Relaxed crystal structures

AgZnInSe3 (Cm), relaxed in HSE06+D3:
{"group": "Cm", "cell": {"a": 13.76, "b": 4.104, "c": 5.938, "beta": 115.55}, "sites": [["Ag", "2a", 0, 0, 0], ["Zn", "2a", 0.3403, 0, 0.3471], ["In", "2a", 0.6695, 0, 0.6636], ["Se", "2a", 0.179, 0, 0.9411], ["Se", "2a", 0.4965, 0, 0.2668], ["Se", "2a", 0.8339, 0, 0.5653]]}

TmAgS2 (I41md), relaxed in HSE06+D3:
{"group": "I4_1md", "cell": {"a": 5.3, "c": 11.574}, "sites": [["Ag", "4a", 0, 0, 0], ["Tm", "4a", 0, 0, 0.4661], ["S", "4a", 0, 0, 0.2344], ["S", "4a", 0, 0, 0.6946]]}

BaAg2GeS4 (I-42m), relaxed in HSE06+D3:
{"group": "I-42m", "cell": {"a": 6.768, "c": 7.873}, "sites": [["Ag", "4d", 0, 0.5, 0.25], ["Ba", "2a", 0, 0, 0], ["Ge", "2b", 0, 0, 0.5], ["S", "8i", 0.1905, 0.1905, 0.3438]]}

AgCuS (Pnma), relaxed in HSE06+D3:
{"group": "Pnma", "cell": {"a": 7.664, "b": 4.005, "c": 6.492}, "sites": [["Ag", "4c", 0.0123, 0.25, 0.1825], ["Cu", "4c", 0.2485, 0.25, 0.8292], ["S", "4c", 0.2195, 0.25, 0.4774]]}

TlAgS (Pnma), relaxed in HSE06+D3:
{"group": "Pnma", "cell": {"a": 8.047, "b": 4.426, "c": 7.212}, "sites": [["Tl", "4c", 0.0075, 0.25, 0.1767], ["Ag", "4c", 0.1751, 0.25, 0.5848], ["S", "4c", 0.3219, 0.25, 0.8959]]}

ErAgTe2 (P-421m), relaxed in HSE06+D3:
{"group": "P-42_1m", "cell": {"a": 6.93, "c": 4.53}, "sites": [["Ag", "2a", 0, 0, 0], ["Er", "2c", 0, 0.5, 0.1865], ["Te", "4e", 0.2033, 0.7033, 0.699]]}

BaYAgTe3 (Cmcm), relaxed in HSE06+D3:
{"group": "Cmcm", "cell": {"a": 4.431, "b": 14.639, "c": 11.193}, "sites": [["Ag", "4c", 0, 0.4679, 0.25], ["Ba", "4c", 0, 0.7561, 0.25], ["Y", "4a", 0, 0, 0], ["Te", "4c", 0, 0.0815, 0.25], ["Te", "8f", 0, 0.3581, 0.0485]]}

AgAlSe2 (I-42d), relaxed in HSE06+D3:
{"group": "I-42d", "cell": {"a": 5.928, "c": 10.773}, "sites": [["Ag", "4a", 0, 0, 0], ["Al", "4b", 0, 0, 0.5], ["Se", "8d", 0.2861, 0.25, 0.125]]}

AgScSe2 (P-3m1), relaxed in HSE06+D3:
{"group": "P-3m1", "cell": {"a": 3.83, "c": 6.514}, "sites": [["Ag", "1a", 0, 0, 0], ["Sc", "1b", 0, 0, 0.5], ["Se", "2d", "1/3", "2/3", 0.2668]]}
